Relaxed point defects in KAgSe (P63/mmc)

Each is one defect in a periodic cell, named by the atoms that it adds and removes. Nearby atoms may have rearranged, and its site needn't be the most stable one. Unless it was free, the lattice is the bulk crystal's, which may come from another functional.

One Ag vacancy (Ag19K20Se20), relaxed in r2SCAN+rVV10:
59
Lattice="-6.7842 -3.9168 8.9515 -11.3069 3.9168 0 -27.1366 0 -8.9515" pbc="T T T"
Se -33.934 1.293 -6.718
Se -29.443 1.275 -6.72
Se -24.847 1.288 -6.711
Ag -36.176 2.631 -6.717
Ag -31.655 2.6 -6.714
K -17.973 -0.078 -4.571
K -27.144 0.126 -4.563
K -24.982 3.85 -4.57
K -36.189 0.022 -4.476
K -31.646 0.005 -4.481
K -22.612 -0.006 -4.491
Se -33.921 -1.307 -2.282
Ag -20.344 1.296 -2.273
Se -18.091 2.61 -2.251
Ag -31.657 -2.612 -2.232
Se -29.395 -1.311 -2.23
Se -24.87 -1.303 -2.234
Se -20.349 -1.311 -2.236
Ag -38.43 1.315 -2.231
Ag -33.918 1.307 -2.236
Ag -29.411 1.29 -2.199
Ag -24.873 1.307 -2.236
Ag -15.832 1.3 -2.239
Ag -11.322 1.309 -2.242
Se -27.141 2.604 -2.184
Se -22.611 2.613 -2.248
K -40.696 0.001 0.016
K -27.132 -0.024 0.013
K -22.606 0.001 0.006
K -18.11 -0.001 0
K -13.564 0.011 0.001
K -9.05 0.007 -0.006
K -4.523 0 0.006
K -33.924 -3.793 0.093
K -36.069 -0.06 0.098
K -31.771 -0.069 0.102
Se -27.107 -2.611 2.248
Se -22.602 -2.565 2.241
Se -18.101 -2.624 2.234
Ag -29.394 -1.338 2.241
Ag -24.84 -1.299 2.245
Ag -20.36 -1.295 2.239
Ag -15.844 -1.323 2.231
Ag -11.303 -1.302 2.241
Ag -6.768 -1.302 2.246
Se -24.883 1.325 2.242
Se -20.343 1.327 2.243
Se -15.842 1.279 2.239
Se -11.314 1.308 2.237
Ag -13.582 2.617 2.235
K -27.142 -0.007 4.469
K -22.61 -0.002 4.469
K -18.099 -0.016 4.477
K -13.569 0.014 4.479
Ag -13.568 -2.607 6.709
Ag -9.049 -2.611 6.714
Se -20.357 -1.305 6.714
Se -15.837 -1.307 6.718
Se -11.304 -1.299 6.717
